Relaxed surfaces of HgPd4Ag3 (Amm2)

Miller indices refer to the conventional cell with roughly a = 4.7 Å, b = 5.7 Å, c = 9.8 Å. A slab's termination, or an adsorbate's site, needn't be the most stable one. Unless it was free, the lattice is the bulk crystal's, which may come from another functional.

A (100) slab (6 Ag, 2 Hg and 8 Pd atoms), relaxed in RPBE with the first 8 atoms held:
16
Lattice="5.7717 0 0 2.8859 5.0499 0 0 0 21.5965" pbc="T T F"
Hg 5.772 0.025 5.782
Pd 2.886 0.02 5.996
Pd 4.337 2.542 6.021
Pd 7.206 2.542 6.021
Ag 2.886 1.664 8.349
Pd 5.772 1.671 8.349
Ag 4.357 4.159 8.349
Ag 7.186 4.159 8.349
Hg 5.772 0.042 10.715
Pd 2.886 0.023 10.777
Pd 4.327 2.552 10.753
Pd 7.216 2.552 10.753
Pd 5.772 1.638 13.044
Ag 2.886 1.653 13.14
Ag 4.34 4.159 13.19
Ag 7.204 4.159 13.19

A (100) slab with O added as an adsorbate (6 Ag, 2 Hg, 1 O and 8 Pd atoms), relaxed in RPBE with the first 8 atoms held:
17
Lattice="5.7717 0 0 2.8859 5.0499 0 0 0 21.5965" pbc="T T F"
Ag 4.342 4.161 5.91
Ag 7.201 4.161 5.91
Pd 5.772 1.646 6.039
Ag 2.886 1.652 5.968
Pd 2.886 0.03 8.349
Hg 5.772 0.058 8.349
Pd 4.329 2.547 8.349
Pd 7.215 2.547 8.349
Ag 2.886 1.669 10.739
Pd 5.772 1.684 10.738
Ag 4.359 4.168 10.718
Ag 7.185 4.168 10.718
Pd 2.886 0.078 13.133
Pd 1.491 2.534 13.123
Pd 4.281 2.534 13.123
Hg 5.772 0.052 13.154
O 5.772 3.391 14.205

A (100) slab with O added as an adsorbate (6 Ag, 2 Hg, 1 O and 8 Pd atoms), relaxed in RPBE with the first 8 atoms held:
17
Lattice="5.7717 0 0 2.8859 5.0499 0 0 0 21.5965" pbc="T T F"
Ag 4.342 4.161 5.91
Ag 7.201 4.161 5.91
Pd 5.772 1.646 6.039
Ag 2.886 1.652 5.968
Pd 2.886 0.03 8.349
Hg 5.772 0.058 8.349
Pd 4.329 2.547 8.349
Pd 7.215 2.547 8.349
Ag 2.883 1.66 10.711
Ag 4.358 4.16 10.738
Ag 7.178 4.159 10.738
Pd 5.768 1.67 10.769
Pd 4.368 2.562 13.149
Pd 7.161 2.561 13.15
Hg 5.765 0.025 13.203
Pd 5.765 5 13.168
O 2.879 1.692 14.228

A (100) slab with OH added as an adsorbate (6 Ag, 1 H, 2 Hg, 1 O and 8 Pd atoms), relaxed in RPBE with the first 8 atoms held:
18
Lattice="5.7717 0 0 2.8859 5.0499 0 0 0 21.5965" pbc="T T F"
Ag 4.342 4.161 5.91
Ag 7.201 4.161 5.91
Pd 5.772 1.646 6.039
Ag 2.886 1.652 5.968
Pd 2.886 0.03 8.349
Hg 5.772 0.058 8.349
Pd 4.329 2.547 8.349
Pd 7.215 2.547 8.349
Ag 2.886 1.674 10.734
Ag 4.342 4.186 10.725
Ag 7.201 4.186 10.725
Pd 5.772 1.738 10.791
Pd 1.429 2.452 13.129
Pd 4.343 2.452 13.129
Pd 5.772 4.952 13.057
Hg 5.772 0.038 13.18
O 2.886 2.66 14.736
H 2.886 1.836 15.256

A (100) slab with OH added as an adsorbate (6 Ag, 1 H, 2 Hg, 1 O and 8 Pd atoms), relaxed in RPBE with the first 8 atoms held:
18
Lattice="5.7717 0 0 2.8859 5.0499 0 0 0 21.5965" pbc="T T F"
Hg 5.772 0.025 5.782
Pd 2.886 0.02 5.996
Pd 4.337 2.542 6.021
Pd 7.206 2.542 6.021
Ag 2.886 1.664 8.349
Pd 5.772 1.671 8.349
Ag 4.357 4.159 8.349
Ag 7.186 4.159 8.349
Pd 2.886 0.016 10.725
Hg 5.761 0.036 10.722
Pd 4.311 2.526 10.707
Pd 7.171 2.55 10.809
Ag 2.964 1.609 13.074
Pd 5.894 1.572 13.117
Ag 4.477 4.082 13.074
Ag 7.312 4.072 13.244
O 5.065 0.61 14.84
H 5.801 0.284 15.385

A (100) slab with OH added as an adsorbate (6 Ag, 1 H, 2 Hg, 1 O and 8 Pd atoms), relaxed in RPBE with the first 8 atoms held:
18
Lattice="5.7717 0 0 2.8859 5.0499 0 0 0 21.5965" pbc="T T F"
Hg 5.772 0.025 5.782
Pd 2.886 0.02 5.996
Pd 4.337 2.542 6.021
Pd 7.206 2.542 6.021
Ag 2.886 1.664 8.349
Pd 5.772 1.671 8.349
Ag 4.357 4.159 8.349
Ag 7.186 4.159 8.349
Pd 2.883 0.017 10.724
Hg 5.762 0.042 10.725
Pd 4.319 2.533 10.711
Pd 7.173 2.561 10.805
Ag 2.959 1.619 13.057
Pd 5.877 1.593 13.12
Ag 4.466 4.089 13.086
Ag 7.289 4.093 13.243
O 5.357 0.446 14.852
H 4.675 0.922 15.358

A (100) slab with OH added as an adsorbate (6 Ag, 1 H, 2 Hg, 1 O and 8 Pd atoms), relaxed in RPBE with the first 8 atoms held:
18
Lattice="5.7717 0 0 2.8859 5.0499 0 0 0 21.5965" pbc="T T F"
Ag 4.342 4.161 5.91
Ag 7.201 4.161 5.91
Pd 5.772 1.646 6.039
Ag 2.886 1.652 5.968
Pd 2.886 0.03 8.349
Hg 5.772 0.058 8.349
Pd 4.329 2.547 8.349
Pd 7.215 2.547 8.349
Ag 2.881 1.675 10.711
Ag 4.353 4.182 10.709
Ag 7.201 4.178 10.744
Pd 5.79 1.674 10.794
Pd 2.847 0.029 13.039
Pd 4.289 2.541 13.022
Pd 7.138 2.525 13.131
Hg 5.756 0.093 13.282
O 2.095 3.424 14.904
H 2.775 2.86 15.319
